Relaxed structures: P63/mmc V2AlC(0001) on I4/mmm SnF4(001)

12 cells of V2AlC(0001) on 5 of SnF4(001), with [11-20] along [110]; the film is strained by −0.2% and −4.0% in the plane and +1.2% along its normal. The learned potential PET-MAD placed the film on the substrate, for up to three pairs of terminations. DFT then relaxed up to 6 Å on each side of the interface, with the rest of the substrate held and the rest of the film rigid, and the same atoms of each slab alone.

The interface (24 Al, 24 C, 100 F, 25 Sn and 48 V atoms), relaxed in r2SCAN+rVV10:
221
Lattice="4.0647 4.0647 0 -12.1941 8.1294 0 0 0 46.08" pbc="T T F"
F -4.076 4.065 7.046
F -0.011 4.065 7.046
F 4.053 4.065 7.046
F -8.141 8.13 7.046
F -4.076 8.13 7.046
F -0.002 2.03 8.908
Sn -4.068 4.061 8.923
F -2.037 4.061 8.908
Sn -0.004 4.061 8.923
F 2.028 4.061 8.908
Sn 4.061 4.061 8.923
F -8.131 6.095 8.908
F -4.066 6.095 8.908
F -0.002 6.095 8.908
F -10.166 8.126 8.908
Sn -8.133 8.126 8.923
F -6.101 8.126 8.908
Sn -4.068 8.126 8.923
F -2.037 8.126 8.908
F -8.131 10.159 8.908
F -0.004 0.002 10.813
F -4.069 4.067 10.813
F -0.004 4.067 10.813
F -8.133 8.132 10.813
F -4.069 8.132 10.813
F -2.034 2.034 10.946
F 2.03 2.034 10.946
F -6.099 6.099 10.946
F -2.034 6.099 10.946
F -6.099 10.163 10.946
Sn -2.032 2.032 12.837
F 0 2.032 12.837
Sn 2.032 2.032 12.837
F -6.097 4.065 12.837
F -2.032 4.065 12.837
F 2.032 4.065 12.837
F -8.129 6.097 12.837
Sn -6.097 6.097 12.837
F -4.065 6.097 12.837
Sn -2.032 6.097 12.837
F 0 6.097 12.837
F -10.162 8.129 12.837
F -6.097 8.129 12.837
F -8.129 10.162 12.837
Sn -6.097 10.162 12.837
F 0 0 14.74
F -2.032 2.032 14.738
F 2.032 2.032 14.738
F -4.065 4.065 14.74
F 0 4.065 14.74
F -6.097 6.097 14.738
F -2.032 6.097 14.738
F -8.129 8.129 14.74
F -4.065 8.129 14.74
F -6.097 10.162 14.738
Sn 0 0 16.641
F 0 2.032 16.641
F -6.097 4.065 16.641
Sn -4.065 4.065 16.641
F -2.032 4.065 16.641
Sn 0 4.065 16.641
F 2.032 4.065 16.641
F -8.129 6.097 16.641
F -4.065 6.097 16.641
F 0 6.097 16.641
F -10.162 8.129 16.641
Sn -8.129 8.129 16.641
F -6.097 8.129 16.641
Sn -4.065 8.129 16.641
F -8.129 10.162 16.641
F 0 0 18.541
F -2.032 2.032 18.543
F 2.032 2.032 18.543
F -4.065 4.065 18.541
F 0 4.065 18.541
F -6.097 6.097 18.543
F -2.032 6.097 18.543
F -8.129 8.129 18.541
F -4.065 8.129 18.541
F -6.097 10.162 18.543
Sn -2.032 2.032 20.444
F 0 2.032 20.444
Sn 2.032 2.032 20.444
F -6.097 4.065 20.444
F -2.032 4.065 20.444
F 2.032 4.065 20.444
F -8.129 6.097 20.444
Sn -6.097 6.097 20.444
F -4.065 6.097 20.444
Sn -2.032 6.097 20.444
F 0 6.097 20.444
F -10.162 8.129 20.444
F -6.097 8.129 20.444
F -8.129 10.162 20.444
Sn -6.097 10.162 20.444
F -0.16 3.853 22.331
F -11.855 8.075 22.32
F -2.191 1.949 22.41
F 2.113 2.138 22.363
F -3.469 4.224 22.355
F -6.397 5.829 22.358
F -2.001 6.53 22.438
F -8.158 7.934 22.404
F -6.141 10.126 22.402
F -4.424 7.195 23.171
Sn 0.83 3.461 24.043
Sn -7.177 11.478 24.012
Sn -3.155 3.409 24.052
Sn -7.231 7.39 24.075
F -5.107 4.153 24.204
F -0.006 5.788 24.313
Sn -2.877 7.302 24.325
F -7.631 9.619 24.497
F -1.383 2.922 24.701
F 3.224 3.692 24.701
F -2.566 5.311 24.68
F -9.415 7.037 24.702
F -10.834 9.185 24.731
F -3.639 9.021 24.893
F -3.443 3.487 26.224
F -4.216 6.526 26.176
F -1.982 7.668 26.341
F 1.647 4.997 26.368
F -6.104 8.95 26.687
F -7.41 11.177 26.695
Al -4.102 6.21 27.926
Al -7.393 9.64 27.904
Al -0.537 2.77 28.027
Al -3.327 3.461 27.982
Al -6.093 4.138 28.016
Al 1.397 4.765 28.021
Al -12.055 8.26 28.029
Al -4.783 9.024 27.995
Al -1.307 5.406 28.088
Al -6.84 6.815 28.062
Al -9.308 7.662 28.092
Al -10.135 10.182 28.058
V -1.089 1.226 30.126
V -4.498 4.612 30.059
V 0.26 5.957 30.098
V -2.478 6.635 30.077
V -5.18 7.35 30.068
V -5.84 10.082 30.109
V -8.553 10.719 30.123
V 0.942 3.256 30.174
V -1.775 3.898 30.154
V -7.208 5.294 30.157
V -7.842 8.031 30.185
V -10.575 8.685 30.187
C -2.927 5.068 31.249
C -5.623 5.76 31.247
C -0.896 7.104 31.235
C 0.47 1.693 31.314
C -2.246 2.352 31.29
C 2.511 3.725 31.298
C -0.213 4.4 31.291
C -8.33 6.447 31.296
C -3.602 7.777 31.256
C -6.278 8.486 31.284
C -9.004 9.157 31.314
C -6.982 11.18 31.303
V 0.007 0.122 32.448
V -0.676 2.828 32.45
V -3.397 3.506 32.411
V -6.087 4.178 32.406
V 1.358 4.861 32.436
V -1.359 5.543 32.416
V -4.061 6.213 32.402
V -6.747 6.898 32.435
V -4.724 8.928 32.427
V -7.43 9.613 32.445
V 2.047 2.159 32.459
V -9.466 7.574 32.454
Al -1.142 1.273 34.596
Al 0.891 3.306 34.596
Al -1.819 3.983 34.596
Al -4.529 4.661 34.596
Al -7.239 5.338 34.596
Al 0.213 6.016 34.596
Al -2.497 6.693 34.596
Al -5.206 7.37 34.596
Al -7.916 8.048 34.596
Al -10.626 8.725 34.596
Al -5.884 10.08 34.596
Al -8.594 10.758 34.596
V 0.004 0.129 36.764
V 2.036 2.162 36.764
V -0.674 2.839 36.764
V -3.384 3.517 36.764
V -6.093 4.194 36.764
V 1.359 4.871 36.764
V -1.351 5.549 36.764
V -4.061 6.226 36.764
V -6.771 6.904 36.764
V -9.481 7.581 36.764
V -4.739 8.936 36.764
V -7.448 9.614 36.764
C 0.458 1.706 37.929
C -2.252 2.383 37.929
C 2.491 3.738 37.929
C -0.219 4.415 37.929
C -2.929 5.093 37.929
C -5.639 5.77 37.929
C -8.349 6.448 37.929
C -0.897 7.125 37.929
C -3.606 7.803 37.929
C -6.316 8.48 37.929
C -9.026 9.158 37.929
C -6.994 11.19 37.929
V -1.121 1.249 39.026
V 0.911 3.282 39.026
V -1.798 3.959 39.026
V -4.508 4.636 39.026
V -7.218 5.314 39.026
V 0.234 5.991 39.026
V -2.476 6.669 39.026
V -5.186 7.346 39.026
V -7.895 8.024 39.026
V -10.605 8.701 39.026
V -5.863 10.056 39.026
V -8.573 10.733 39.026

The strained slab of P63/mmc V2AlC(0001) alone (24 Al, 24 C and 48 V atoms), relaxed in r2SCAN+rVV10:
96
Lattice="4.0647 4.0647 0 -12.1941 8.1294 0 0 0 25.6" pbc="T T F"
Al 0.065 0.072 7.288
Al 2.097 2.105 7.288
Al -0.613 2.782 7.288
Al -3.323 3.46 7.288
Al -6.032 4.137 7.288
Al 1.42 4.814 7.288
Al -1.29 5.492 7.288
Al -4 6.169 7.288
Al -6.71 6.847 7.288
Al -9.419 7.524 7.288
Al -4.677 8.879 7.288
Al -7.387 9.556 7.288
V -1.079 1.216 9.454
V 0.953 3.249 9.454
V -1.757 3.926 9.454
V -4.466 4.603 9.454
V -7.176 5.281 9.454
V 0.276 5.958 9.454
V -2.434 6.636 9.454
V -5.144 7.313 9.454
V -7.854 7.991 9.454
V -10.563 8.668 9.454
V -5.821 10.023 9.454
V -8.531 10.7 9.454
C 0.493 1.676 10.604
C -2.217 2.354 10.604
C 2.525 3.709 10.604
C -0.185 4.386 10.604
C -2.895 5.064 10.604
C -5.604 5.741 10.604
C -8.314 6.418 10.604
C -0.862 7.096 10.604
C -3.572 7.774 10.604
C -6.282 8.451 10.604
C -8.992 9.128 10.604
C -6.959 11.161 10.604
V 0.032 0.103 11.756
V 2.064 2.136 11.756
V -0.645 2.813 11.757
V -3.355 3.491 11.757
V -6.065 4.168 11.757
V 1.387 4.846 11.757
V -1.323 5.523 11.756
V -4.033 6.2 11.757
V -6.742 6.878 11.757
V -9.452 7.555 11.756
V -4.71 8.91 11.756
V -7.42 9.588 11.756
Al -1.119 1.254 13.919
Al 0.914 3.287 13.919
Al -1.796 3.964 13.919
Al -4.506 4.641 13.919
Al -7.216 5.319 13.919
Al 0.236 5.996 13.919
Al -2.474 6.674 13.919
Al -5.183 7.351 13.919
Al -7.893 8.029 13.919
Al -10.603 8.706 13.919
Al -5.861 10.061 13.919
Al -8.571 10.739 13.919
V 0.027 0.11 16.087
V 2.059 2.143 16.087
V -0.651 2.82 16.087
V -3.361 3.497 16.087
V -6.07 4.175 16.087
V 1.382 4.852 16.087
V -1.328 5.53 16.087
V -4.038 6.207 16.087
V -6.748 6.885 16.087
V -9.458 7.562 16.087
V -4.715 8.917 16.087
V -7.425 9.594 16.087
C 0.481 1.687 17.252
C -2.228 2.364 17.252
C 2.514 3.719 17.252
C -0.196 4.396 17.252
C -2.906 5.074 17.252
C -5.616 5.751 17.252
C -8.325 6.429 17.252
C -0.874 7.106 17.252
C -3.583 7.784 17.252
C -6.293 8.461 17.252
C -9.003 9.138 17.252
C -6.971 11.171 17.252
V -1.098 1.23 18.349
V 0.935 3.263 18.349
V -1.775 3.94 18.349
V -4.485 4.617 18.349
V -7.195 5.295 18.349
V 0.257 5.972 18.349
V -2.453 6.65 18.349
V -5.162 7.327 18.349
V -7.872 8.005 18.349
V -10.582 8.682 18.349
V -5.84 10.037 18.349
V -8.55 10.714 18.349
